Relaxed structures from a DFT study of these cases:
- a 2-atom In cluster on bare α-Al2O3(0001)
- a single In adatom on bare α-Al2O3(0001)
- a 3-atom In cluster on bare α-Al2O3(0001)
- a 4-atom In cluster on bare α-Al2O3(0001)
- a 5-atom In cluster on bare α-Al2O3(0001)
- a 6-atom In cluster on bare α-Al2O3(0001)

They can include metastable forms and reference structures, such as a clean host or a free molecule. Learned potentials proposed many of the starting structures, and made any amorphous part.

A slab (Al56In6O84), relaxed in r2SCAN+rVV10 with the first 35 atoms held:
146
Lattice="12.5758 0 0 -6.2879 10.891 0 0 0 25.3" pbc="T T F"
Al 0.001 0 2
Al 8.085 1.556 2
Al 3.594 3.112 2
Al -0.897 4.668 2
Al 7.187 6.224 2
Al 2.696 7.78 2
Al -1.796 9.336 2
O 11.002 0.59 2.137
O 1.299 1.069 2.137
O 3.871 1.453 2.137
O 6.511 2.146 2.137
O 9.383 2.625 2.137
O -0.621 3.009 2.137
O 2.019 3.702 2.137
O 4.892 4.181 2.137
O 7.464 4.565 2.137
O -2.472 5.258 2.137
O 0.401 5.737 2.137
O 2.972 6.121 2.137
O 5.612 6.814 2.137
O -4.091 7.293 2.137
O -1.519 7.677 2.137
O 1.121 8.369 2.137
O 3.994 8.848 2.137
O 6.565 9.233 2.137
O -3.37 9.925 2.137
O -0.498 10.404 2.137
O 2.074 10.789 2.137
Al 5.39 1.038 3.002
Al 0.899 2.593 3.002
Al 8.984 4.149 3.002
Al 4.492 5.705 3.002
Al 0.001 7.261 3.002
Al -4.49 8.817 3.002
Al 3.594 10.373 3.002
Al 2.699 0.518 3.283
Al 10.769 2.075 3.282
Al 6.292 3.63 3.291
Al 1.803 5.185 3.282
Al -2.702 6.742 3.285
Al 5.391 8.294 3.287
Al 0.904 9.862 3.282
O 4.272 0.072 4.27
O 6.792 0.556 4.275
O 9.596 0.923 4.273
O -0.206 1.617 4.279
O 2.293 2.132 4.282
O 5.109 2.491 4.277
O 7.875 3.176 4.275
O 10.396 3.667 4.283
O 0.596 4.065 4.298
O 3.362 4.715 4.297
O 5.885 5.23 4.279
O 8.701 5.604 4.281
O -1.109 6.291 4.283
O 1.403 6.788 4.279
O 4.206 7.147 4.275
O 6.981 7.847 4.285
O -3.071 8.344 4.299
O -0.296 8.71 4.278
O 2.471 9.382 4.293
O 4.991 9.884 4.278
O -4.776 10.287 4.3
Al 8.084 1.556 5.175
Al 3.618 3.097 5.197
Al -0.932 4.682 5.202
Al 7.187 6.218 5.185
Al 2.722 7.759 5.187
Al -1.795 9.377 5.178
Al 6.267 10.874 5.175
Al 0.895 2.605 5.492
Al 0.005 7.273 5.488
Al 5.401 1.057 5.626
Al 8.964 4.144 5.627
Al 4.497 5.693 5.606
Al -4.479 8.812 5.606
Al 3.588 10.359 5.614
O 11.196 0.48 6.44
O 3.871 1.671 6.447
O 9.206 2.495 6.444
O -0.68 10.291 6.44
O 8.367 0.11 6.463
O 6.716 2.03 6.467
O -0.579 3.198 6.504
O 4.688 4.072 6.484
O 7.446 4.778 6.456
O -2.278 5.116 6.471
O 0.213 5.746 6.541
O 2.982 6.324 6.479
O 5.783 6.709 6.485
O 8.315 7.193 6.484
O 1.246 8.245 6.507
O 3.789 8.73 6.476
O 6.582 9.465 6.474
O -3.17 9.81 6.484
O 1.109 1.08 6.569
O 2.1 3.557 6.556
O -1.418 7.839 6.576
Al 10.725 2.041 7.384
Al 0.904 9.911 7.386
Al 2.764 0.526 7.544
Al 6.326 3.597 7.509
Al -2.729 6.697 7.546
Al 5.383 8.303 7.496
Al 1.813 5.202 7.566
Al 8.087 1.551 7.791
Al 3.663 3.083 7.813
Al -0.959 4.646 7.838
Al 7.191 6.197 7.765
Al 2.715 7.794 7.787
Al -1.792 9.372 7.79
Al 6.266 10.868 7.779
Al 0.969 2.596 8.097
Al -0.031 7.204 8.089
O 6.927 0.428 8.633
O 9.642 1.077 8.633
O -0.394 1.577 8.586
O 2.495 2 8.613
O 5.169 2.65 8.612
O 7.74 3.09 8.601
O 10.474 3.517 8.633
O 0.6 4.21 8.588
O 3.219 4.632 8.638
O 6.068 5.103 8.638
O 8.694 5.764 8.616
O -1.314 6.188 8.624
O 1.549 6.71 8.598
O 6.791 7.745 8.619
O -2.914 8.242 8.631
O -0.227 8.885 8.591
O 2.31 9.353 8.626
O 5.133 9.789 8.606
O -4.767 10.466 8.618
O -2.128 10.887 8.628
O 4.217 7.363 8.655
Al 4.506 5.705 8.827
Al -4.491 8.811 8.824
Al 5.375 1.066 9.284
Al 8.924 4.18 9.278
Al 3.635 10.333 9.278
In 11.048 2.161 10.441
In 0.805 9.594 10.439
In 6.2 1.199 11.929
In 8.615 3.353 11.889
In 9.398 0.077 12.091
In 8.006 1.64 14.04

A slab (Al56In6O84), relaxed in r2SCAN+rVV10 with the first 35 atoms held:
146
Lattice="12.5758 0 0 -6.2879 10.891 0 0 0 25.3" pbc="T T F"
Al 0.001 0 2
Al 8.085 1.556 2
Al 3.594 3.112 2
Al -0.897 4.668 2
Al 7.187 6.224 2
Al 2.696 7.78 2
Al -1.796 9.336 2
O 11.002 0.59 2.137
O 1.299 1.069 2.137
O 3.871 1.453 2.137
O 6.511 2.146 2.137
O 9.383 2.625 2.137
O -0.621 3.009 2.137
O 2.019 3.702 2.137
O 4.892 4.181 2.137
O 7.464 4.565 2.137
O -2.472 5.258 2.137
O 0.401 5.737 2.137
O 2.972 6.121 2.137
O 5.612 6.814 2.137
O -4.091 7.293 2.137
O -1.519 7.677 2.137
O 1.121 8.369 2.137
O 3.994 8.848 2.137
O 6.565 9.233 2.137
O -3.37 9.925 2.137
O -0.498 10.404 2.137
O 2.074 10.789 2.137
Al 5.39 1.038 3.002
Al 0.899 2.593 3.002
Al 8.984 4.149 3.002
Al 4.492 5.705 3.002
Al 0.001 7.261 3.002
Al -4.49 8.817 3.002
Al 3.594 10.373 3.002
Al 2.687 0.519 3.284
Al 10.785 2.065 3.284
Al 6.287 3.637 3.284
Al 1.801 5.189 3.288
Al -2.695 6.746 3.285
Al 5.39 8.301 3.292
Al 0.904 9.847 3.287
O 4.284 0.056 4.279
O 6.786 0.561 4.284
O 9.594 0.947 4.284
O -0.206 1.625 4.273
O 2.319 2.116 4.294
O 5.099 2.489 4.279
O 7.86 3.151 4.298
O 10.382 3.68 4.28
O 0.624 4.048 4.279
O 3.386 4.736 4.276
O 5.915 5.221 4.298
O 8.686 5.587 4.282
O -1.129 6.279 4.301
O 1.393 6.789 4.286
O 4.208 7.149 4.281
O 6.967 7.846 4.278
O -3.094 8.331 4.27
O -0.298 8.727 4.3
O 2.475 9.401 4.281
O 4.991 9.9 4.276
O -4.774 10.272 4.276
Al 8.091 1.519 5.203
Al 3.598 3.145 5.188
Al -0.872 4.657 5.176
Al 7.188 6.253 5.198
Al 2.7 7.781 5.185
Al -1.832 9.315 5.179
Al -6.286 10.89 5.176
Al 5.379 1.035 5.488
Al 8.976 4.14 5.49
Al 0.914 2.595 5.615
Al 4.501 5.715 5.607
Al -0.002 7.273 5.608
Al -4.513 8.817 5.627
Al 3.609 10.359 5.628
O 11.203 0.501 6.446
O -0.621 3.232 6.442
O 8.295 7.185 6.449
O -3.181 9.823 6.442
O 8.388 0.137 6.473
O 1.112 0.968 6.465
O 3.917 1.624 6.509
O 6.596 1.978 6.543
O 9.197 2.569 6.506
O 2.224 3.583 6.478
O 4.711 4.088 6.481
O 0.191 5.634 6.475
O 2.978 6.321 6.486
O 5.81 6.69 6.486
O -1.519 7.908 6.485
O 1.292 8.271 6.485
O 3.817 8.727 6.457
O 6.564 9.469 6.468
O 7.551 4.706 6.559
O -2.387 5.087 6.57
O -0.69 10.411 6.577
Al 2.643 0.494 7.387
Al 10.84 2.043 7.388
Al 1.797 5.177 7.497
Al -2.735 6.798 7.545
Al 5.401 8.348 7.51
Al 0.956 9.846 7.547
Al 6.268 3.635 7.568
Al 0.005 0.004 7.794
Al 8.135 1.513 7.84
Al 3.571 3.121 7.789
Al -0.866 4.66 7.78
Al 7.178 6.299 7.816
Al 2.716 7.797 7.766
Al -1.829 9.32 7.792
Al 5.454 1.038 8.088
Al 8.945 4.208 8.085
O 4.097 0.029 8.591
O 6.975 0.435 8.625
O 9.684 1.089 8.636
O -0.363 1.588 8.633
O 2.424 1.99 8.627
O 5.093 2.653 8.6
O 7.734 3.082 8.589
O 10.509 3.538 8.584
O 0.635 4.218 8.607
O 6.058 5.138 8.639
O 8.7 5.826 8.612
O -1.289 6.198 8.619
O 1.576 6.676 8.62
O 4.226 7.371 8.639
O 6.8 7.819 8.614
O -2.973 8.271 8.629
O -0.289 8.913 8.633
O 2.341 9.315 8.617
O 5.133 9.824 8.603
O -4.73 10.453 8.635
O 3.193 4.638 8.657
Al 4.485 5.717 8.829
Al 0.007 7.263 8.828
Al 0.911 2.648 9.28
Al -4.507 8.79 9.285
Al 3.598 10.305 9.279
In 2.967 0.571 10.437
In 10.543 2.279 10.446
In -5.038 9.443 11.927
In 4.462 10.458 11.887
In 0.62 1.874 12.084
In 6.248 10.788 14.035

A slab (Al56In6O84), relaxed in PBEsol with the first 35 atoms held:
146
Lattice="12.5758 0 0 -6.2879 10.891 0 0 0 25.3" pbc="T T F"
Al 0.001 0 2
Al 8.085 1.556 2
Al 3.594 3.112 2
Al -0.897 4.668 2
Al 7.187 6.224 2
Al 2.696 7.78 2
Al -1.796 9.336 2
O 11.002 0.59 2.137
O 1.299 1.069 2.137
O 3.871 1.453 2.137
O 6.511 2.146 2.137
O 9.383 2.625 2.137
O -0.621 3.009 2.137
O 2.019 3.702 2.137
O 4.892 4.181 2.137
O 7.464 4.565 2.137
O -2.472 5.258 2.137
O 0.401 5.737 2.137
O 2.972 6.121 2.137
O 5.612 6.814 2.137
O -4.091 7.293 2.137
O -1.519 7.677 2.137
O 1.121 8.369 2.137
O 3.994 8.848 2.137
O 6.565 9.233 2.137
O -3.37 9.925 2.137
O -0.498 10.404 2.137
O 2.074 10.789 2.137
Al 5.39 1.038 3.002
Al 0.899 2.593 3.002
Al 8.984 4.149 3.002
Al 4.492 5.705 3.002
Al 0.001 7.261 3.002
Al -4.49 8.817 3.002
Al 3.594 10.373 3.002
Al 2.701 0.518 3.3
Al 10.787 2.077 3.286
Al 6.282 3.629 3.297
Al 1.793 5.185 3.301
Al -2.69 6.748 3.301
Al 5.398 8.297 3.294
Al 0.887 9.853 3.298
O 4.287 0.068 4.281
O 6.809 0.556 4.299
O 9.581 0.948 4.299
O -0.237 1.607 4.296
O 2.29 2.11 4.282
O 5.108 2.511 4.3
O 7.871 3.184 4.279
O 10.384 3.677 4.284
O 0.617 4.035 4.278
O 3.392 4.739 4.295
O 5.909 5.241 4.313
O 8.695 5.603 4.296
O -1.124 6.265 4.313
O 1.409 6.765 4.309
O 4.194 7.176 4.319
O 6.957 7.84 4.301
O -3.097 8.333 4.285
O -0.28 8.697 4.283
O 2.481 9.4 4.29
O 4.99 9.906 4.278
O -4.772 10.262 4.276
Al 8.06 1.581 5.207
Al 3.573 3.101 5.204
Al -0.868 4.645 5.2
Al 7.208 6.244 5.237
Al 2.661 7.785 5.228
Al -1.79 9.332 5.184
Al -6.257 10.88 5.176
Al 8.983 4.155 5.51
Al 4.493 5.712 5.536
Al 3.588 10.381 5.485
Al 0.911 2.588 5.639
Al -4.478 8.826 5.642
Al 5.387 1.03 5.652
Al -0.019 7.24 5.661
O 11.095 0.442 6.543
O 1.083 0.946 6.471
O 3.865 1.69 6.463
O 6.719 2.029 6.473
O 9.202 2.582 6.506
O -0.633 3.216 6.462
O 2.203 3.6 6.474
O 0.2 5.589 6.505
O 5.753 6.698 6.546
O 8.266 7.2 6.508
O -1.553 7.879 6.475
O 1.312 8.23 6.492
O 3.81 8.858 6.549
O 6.55 9.456 6.465
O -3.182 9.835 6.469
O -0.665 10.276 6.469
O 8.455 0.071 6.58
O 4.724 4.177 6.567
O 7.554 4.739 6.566
O -2.387 5.086 6.592
O 3.043 6.318 6.591
Al 10.804 2.097 7.433
Al 2.704 0.516 7.497
Al -2.699 6.794 7.541
Al 5.428 8.333 7.484
Al 6.286 3.616 7.593
Al 1.744 5.119 7.601
Al 0.835 9.829 7.577
Al 8.019 1.562 7.843
Al 3.575 3.071 7.822
Al -0.864 4.648 7.84
Al -1.811 9.353 7.767
Al -6.249 10.889 7.79
Al 7.207 6.306 7.908
Al 2.598 7.75 7.879
Al 3.546 10.353 8.063
Al 8.967 4.212 8.154
Al 4.467 5.669 8.224
O 4.118 0.002 8.611
O 6.913 0.448 8.65
O 9.619 1.122 8.617
O -0.411 1.552 8.619
O 2.438 1.977 8.618
O 5.12 2.656 8.629
O 6.056 5.152 8.642
O -1.289 6.197 8.614
O 4.225 7.359 8.63
O -0.31 8.873 8.642
O 2.284 9.317 8.65
O 5.119 9.805 8.642
O -4.759 10.462 8.647
O 7.722 3.111 8.65
O 10.513 3.529 8.653
O 0.604 4.149 8.716
O 3.174 4.62 8.652
O 8.734 5.843 8.681
O 1.48 6.646 8.712
O 6.796 7.856 8.722
O -2.956 8.269 8.672
Al 5.396 1.054 9.25
Al -0.066 7.258 9.232
Al 0.93 2.524 9.266
Al -4.467 8.887 9.394
In 10.535 2.001 10.544
In 5.108 8.32 10.676
In -2.157 7.793 11.049
In 1.119 0.509 11.215
In 4.14 0.042 11.369
In -4.419 8.965 12.442

A slab (Al56In6O84), relaxed in rev-vdW-DF2 with the first 35 atoms held:
146
Lattice="12.5758 0 0 -6.2879 10.891 0 0 0 25.3" pbc="T T F"
Al 0.001 0 2
Al 8.085 1.556 2
Al 3.594 3.112 2
Al -0.897 4.668 2
Al 7.187 6.224 2
Al 2.696 7.78 2
Al -1.796 9.336 2
O 11.002 0.59 2.137
O 1.299 1.069 2.137
O 3.871 1.453 2.137
O 6.511 2.146 2.137
O 9.383 2.625 2.137
O -0.621 3.009 2.137
O 2.019 3.702 2.137
O 4.892 4.181 2.137
O 7.464 4.565 2.137
O -2.472 5.258 2.137
O 0.401 5.737 2.137
O 2.972 6.121 2.137
O 5.612 6.814 2.137
O -4.091 7.293 2.137
O -1.519 7.677 2.137
O 1.121 8.369 2.137
O 3.994 8.848 2.137
O 6.565 9.233 2.137
O -3.37 9.925 2.137
O -0.498 10.404 2.137
O 2.074 10.789 2.137
Al 5.39 1.038 3.002
Al 0.899 2.593 3.002
Al 8.984 4.149 3.002
Al 4.492 5.705 3.002
Al 0.001 7.261 3.002
Al -4.49 8.817 3.002
Al 3.594 10.373 3.002
Al 2.701 0.518 3.308
Al 10.787 2.076 3.294
Al 6.282 3.63 3.305
Al 1.793 5.184 3.309
Al -2.69 6.748 3.309
Al 5.398 8.297 3.303
Al 0.887 9.853 3.305
O 4.286 0.067 4.29
O 6.811 0.556 4.308
O 9.581 0.948 4.308
O -0.237 1.606 4.306
O 2.291 2.11 4.292
O 5.107 2.511 4.309
O 7.871 3.184 4.288
O 10.385 3.677 4.293
O 0.616 4.036 4.286
O 3.391 4.738 4.304
O 5.91 5.24 4.325
O 8.694 5.604 4.306
O -1.125 6.265 4.321
O 1.409 6.765 4.316
O 4.195 7.176 4.329
O 6.957 7.839 4.309
O -3.095 8.334 4.295
O -0.281 8.699 4.292
O 2.481 9.398 4.299
O 4.992 9.906 4.289
O -4.773 10.264 4.286
Al 8.062 1.582 5.217
Al 3.573 3.101 5.217
Al -0.867 4.645 5.21
Al 7.207 6.244 5.249
Al 2.661 7.784 5.237
Al -1.79 9.333 5.199
Al -6.258 10.881 5.193
Al 8.984 4.154 5.529
Al 3.589 10.38 5.502
Al 4.494 5.711 5.56
Al 5.386 1.03 5.665
Al 0.91 2.586 5.654
Al -0.02 7.241 5.673
Al -4.477 8.828 5.657
O 1.084 0.946 6.494
O 3.864 1.686 6.483
O 6.717 2.03 6.49
O 9.205 2.577 6.52
O -0.634 3.216 6.481
O 2.201 3.6 6.492
O 0.201 5.591 6.519
O 8.271 7.2 6.525
O -1.551 7.88 6.493
O 1.31 8.232 6.508
O 6.551 9.456 6.485
O -3.184 9.837 6.491
O -0.665 10.278 6.49
O 8.453 0.066 6.599
O 11.095 0.445 6.563
O 4.725 4.171 6.586
O 7.553 4.736 6.587
O -2.389 5.093 6.609
O 3.036 6.316 6.604
O 5.758 6.702 6.564
O 3.813 8.853 6.566
Al 2.703 0.512 7.528
Al 10.807 2.097 7.46
Al 5.43 8.334 7.503
Al 6.282 3.612 7.609
Al 1.743 5.119 7.615
Al -2.697 6.801 7.56
Al 0.831 9.827 7.6
Al 0.04 0.001 7.821
Al 3.572 3.063 7.845
Al -1.812 9.355 7.799
Al 8.017 1.56 7.859
Al -0.868 4.655 7.858
Al 7.205 6.314 7.931
Al 2.597 7.748 7.891
Al 3.543 10.358 8.097
Al 8.961 4.221 8.193
Al 4.466 5.662 8.296
O 4.12 0.005 8.647
O 9.613 1.126 8.643
O 2.427 1.978 8.647
O -1.287 6.203 8.639
O 6.912 0.449 8.673
O -0.41 1.552 8.654
O 5.118 2.651 8.658
O 7.722 3.108 8.674
O 10.508 3.539 8.674
O 0.6 4.153 8.736
O 3.169 4.611 8.682
O 6.061 5.151 8.672
O 8.731 5.85 8.712
O 1.485 6.645 8.733
O 4.22 7.356 8.656
O -2.956 8.274 8.701
O -0.31 8.868 8.673
O 2.287 9.312 8.676
O 5.116 9.806 8.667
O -4.761 10.456 8.684
O 6.794 7.856 8.75
Al 5.399 1.052 9.293
Al 0.921 2.531 9.302
Al -0.057 7.253 9.274
Al -4.468 8.878 9.431
In 10.41 2.062 10.626
In 5.018 8.323 10.737
In -2.157 7.721 11.114
In 1.105 0.502 11.281
In 4.185 0.043 11.473
In -4.412 8.937 12.565

A slab (Al56In6O84), relaxed in PBEsol with the first 35 atoms held:
146
Lattice="12.5758 0 0 -6.2879 10.891 0 0 0 25.3" pbc="T T F"
Al 0.001 0 2
Al 8.085 1.556 2
Al 3.594 3.112 2
Al -0.897 4.668 2
Al 7.187 6.224 2
Al 2.696 7.78 2
Al -1.796 9.336 2
O 11.002 0.59 2.137
O 1.299 1.069 2.137
O 3.871 1.453 2.137
O 6.511 2.146 2.137
O 9.383 2.625 2.137
O -0.621 3.009 2.137
O 2.019 3.702 2.137
O 4.892 4.181 2.137
O 7.464 4.565 2.137
O -2.472 5.258 2.137
O 0.401 5.737 2.137
O 2.972 6.121 2.137
O 5.612 6.814 2.137
O -4.091 7.293 2.137
O -1.519 7.677 2.137
O 1.121 8.369 2.137
O 3.994 8.848 2.137
O 6.565 9.233 2.137
O -3.37 9.925 2.137
O -0.498 10.404 2.137
O 2.074 10.789 2.137
Al 5.39 1.038 3.002
Al 0.899 2.593 3.002
Al 8.984 4.149 3.002
Al 4.492 5.705 3.002
Al 0.001 7.261 3.002
Al -4.49 8.817 3.002
Al 3.594 10.373 3.002
Al 2.699 0.518 3.295
Al 10.77 2.075 3.294
Al 6.292 3.63 3.302
Al 1.803 5.185 3.293
Al -2.702 6.742 3.297
Al 5.391 8.294 3.298
Al 0.904 9.862 3.294
O 4.27 0.073 4.281
O 6.79 0.555 4.284
O 9.598 0.923 4.282
O -0.208 1.618 4.287
O 2.292 2.13 4.289
O 5.109 2.492 4.287
O 7.875 3.178 4.283
O 10.395 3.666 4.294
O 0.598 4.066 4.306
O 3.361 4.717 4.306
O 5.885 5.228 4.288
O 8.703 5.604 4.29
O -1.111 6.292 4.291
O 1.405 6.786 4.287
O 4.209 7.147 4.284
O 6.979 7.847 4.296
O -3.073 8.342 4.309
O -0.294 8.711 4.286
O 2.47 9.383 4.302
O 4.99 9.882 4.288
O -4.774 10.286 4.31
Al 8.083 1.556 5.186
Al 3.615 3.097 5.21
Al -0.929 4.683 5.216
Al 7.187 6.217 5.197
Al 2.723 7.76 5.198
Al -1.795 9.375 5.192
Al 6.268 10.876 5.189
Al 0.895 2.603 5.505
Al 0.005 7.273 5.502
Al 5.4 1.056 5.64
Al 8.966 4.144 5.641
Al 4.497 5.692 5.615
Al -4.481 8.812 5.618
Al 3.587 10.361 5.629
O 8.364 0.112 6.48
O 11.197 0.48 6.46
O 3.867 1.671 6.466
O 6.715 2.033 6.485
O 9.206 2.494 6.462
O -0.577 3.197 6.525
O 4.691 4.074 6.507
O 7.446 4.779 6.473
O -2.277 5.12 6.489
O 2.984 6.321 6.499
O 5.779 6.707 6.506
O 8.315 7.195 6.506
O 1.245 8.244 6.527
O 3.789 8.73 6.492
O 6.58 9.461 6.495
O -3.175 9.811 6.505
O -0.681 10.29 6.461
O 1.108 1.077 6.586
O 2.103 3.559 6.57
O 0.215 5.742 6.555
O -1.419 7.841 6.593
Al 10.724 2.042 7.415
Al 0.904 9.912 7.418
Al 6.326 3.596 7.532
Al 5.38 8.304 7.519
Al 2.761 0.527 7.567
Al 1.811 5.2 7.586
Al -2.724 6.697 7.569
Al 8.087 1.553 7.812
Al 3.659 3.079 7.836
Al 7.195 6.194 7.789
Al 2.713 7.795 7.809
Al -1.789 9.375 7.816
Al 6.261 10.87 7.804
Al -0.958 4.647 7.863
Al 0.963 2.598 8.12
Al -0.026 7.208 8.113
O -0.401 1.577 8.622
O 2.491 1.997 8.648
O 5.168 2.654 8.647
O 7.737 3.088 8.637
O 0.602 4.216 8.622
O 1.553 6.706 8.633
O -0.224 8.891 8.628
O 5.136 9.785 8.643
O -4.769 10.476 8.65
O 6.927 0.431 8.664
O 9.64 1.076 8.662
O 10.474 3.516 8.662
O 3.209 4.626 8.67
O 6.079 5.094 8.672
O 8.699 5.77 8.653
O -1.312 6.191 8.659
O 4.216 7.374 8.688
O 6.78 7.738 8.651
O -2.904 8.236 8.664
O 2.307 9.355 8.652
O -2.136 10.888 8.665
Al 4.506 5.705 8.791
Al -4.492 8.809 8.799
Al 5.372 1.067 9.323
Al 8.925 4.18 9.316
Al 3.634 10.331 9.319
In 11.009 2.136 10.485
In 0.81 9.632 10.484
In 8.6 3.338 11.923
In 6.207 1.215 11.971
In 9.384 0.075 12.152
In 7.997 1.652 14.111

A slab (Al56In6O84), relaxed in rev-vdW-DF2 with the first 35 atoms held:
146
Lattice="12.5758 0 0 -6.2879 10.891 0 0 0 25.3" pbc="T T F"
Al 0.001 0 2
Al 8.085 1.556 2
Al 3.594 3.112 2
Al -0.897 4.668 2
Al 7.187 6.224 2
Al 2.696 7.78 2
Al -1.796 9.336 2
O 11.002 0.59 2.137
O 1.299 1.069 2.137
O 3.871 1.453 2.137
O 6.511 2.146 2.137
O 9.383 2.625 2.137
O -0.621 3.009 2.137
O 2.019 3.702 2.137
O 4.892 4.181 2.137
O 7.464 4.565 2.137
O -2.472 5.258 2.137
O 0.401 5.737 2.137
O 2.972 6.121 2.137
O 5.612 6.814 2.137
O -4.091 7.293 2.137
O -1.519 7.677 2.137
O 1.121 8.369 2.137
O 3.994 8.848 2.137
O 6.565 9.233 2.137
O -3.37 9.925 2.137
O -0.498 10.404 2.137
O 2.074 10.789 2.137
Al 5.39 1.038 3.002
Al 0.899 2.593 3.002
Al 8.984 4.149 3.002
Al 4.492 5.705 3.002
Al 0.001 7.261 3.002
Al -4.49 8.817 3.002
Al 3.594 10.373 3.002
Al 2.699 0.518 3.302
Al 10.769 2.075 3.302
Al 6.292 3.63 3.31
Al 1.803 5.185 3.301
Al -2.702 6.742 3.304
Al 5.391 8.294 3.306
Al 0.904 9.862 3.302
O 4.27 0.073 4.289
O 6.792 0.555 4.295
O 9.597 0.924 4.293
O -0.209 1.617 4.298
O 2.294 2.13 4.3
O 5.111 2.493 4.296
O 7.874 3.176 4.295
O 10.396 3.664 4.304
O 0.598 4.067 4.318
O 3.36 4.716 4.317
O 5.886 5.227 4.299
O 8.703 5.604 4.299
O -1.112 6.291 4.302
O 1.404 6.786 4.298
O 4.208 7.148 4.294
O 6.978 7.848 4.304
O -3.071 8.341 4.318
O -0.294 8.712 4.296
O 2.468 9.382 4.313
O 4.99 9.882 4.297
O -4.775 10.288 4.319
Al 8.084 1.556 5.205
Al 3.618 3.097 5.222
Al -0.931 4.682 5.228
Al 7.187 6.218 5.209
Al 2.722 7.759 5.213
Al -1.795 9.377 5.203
Al 6.266 10.875 5.202
Al 0.895 2.604 5.52
Al 0.004 7.274 5.517
Al 4.498 5.693 5.637
Al -4.481 8.813 5.636
Al 3.586 10.36 5.645
Al 5.402 1.055 5.655
Al 8.965 4.142 5.656
O 8.366 0.109 6.505
O 11.193 0.482 6.481
O 3.87 1.67 6.485
O 6.714 2.033 6.508
O 9.207 2.497 6.488
O -0.578 3.195 6.546
O 4.692 4.072 6.524
O 7.444 4.775 6.495
O -2.279 5.119 6.507
O 2.98 6.322 6.516
O 5.783 6.712 6.523
O 8.316 7.192 6.519
O 1.243 8.246 6.55
O 3.791 8.73 6.514
O 6.578 9.462 6.511
O -3.174 9.813 6.519
O -0.679 10.291 6.48
O 1.113 1.074 6.603
O 2.103 3.562 6.592
O 0.216 5.743 6.578
O -1.426 7.839 6.609
Al 10.721 2.04 7.449
Al 0.904 9.913 7.449
Al 5.383 8.304 7.54
Al 2.761 0.525 7.584
Al 6.326 3.597 7.555
Al 1.816 5.203 7.606
Al -2.729 6.699 7.585
Al 8.085 1.551 7.848
Al 7.191 6.198 7.81
Al 2.715 7.797 7.836
Al -1.794 9.374 7.834
Al 6.264 10.866 7.826
Al 3.665 3.082 7.86
Al -0.96 4.646 7.885
Al 0.967 2.599 8.145
Al -0.027 7.205 8.142
O -0.392 1.574 8.643
O -0.232 8.886 8.649
O 6.925 0.432 8.702
O 9.636 1.079 8.705
O 2.495 1.998 8.672
O 5.169 2.654 8.677
O 7.737 3.092 8.671
O 10.478 3.519 8.697
O 0.602 4.216 8.65
O 3.214 4.628 8.701
O 6.074 5.101 8.703
O 8.695 5.771 8.673
O -1.315 6.19 8.684
O 1.554 6.707 8.662
O 4.218 7.368 8.72
O 6.786 7.742 8.682
O -2.91 8.24 8.693
O 2.308 9.351 8.688
O 5.136 9.785 8.67
O -4.769 10.471 8.681
O -2.138 10.885 8.688
Al 4.505 5.705 8.902
Al -4.492 8.811 8.9
Al 8.929 4.186 9.345
Al 3.634 10.334 9.348
Al 5.368 1.062 9.355
In 11.124 2.192 10.568
In 0.78 9.553 10.558
In 6.145 1.232 12.041
In 8.586 3.394 11.98
In 9.39 0.081 12.211
In 7.974 1.685 14.215
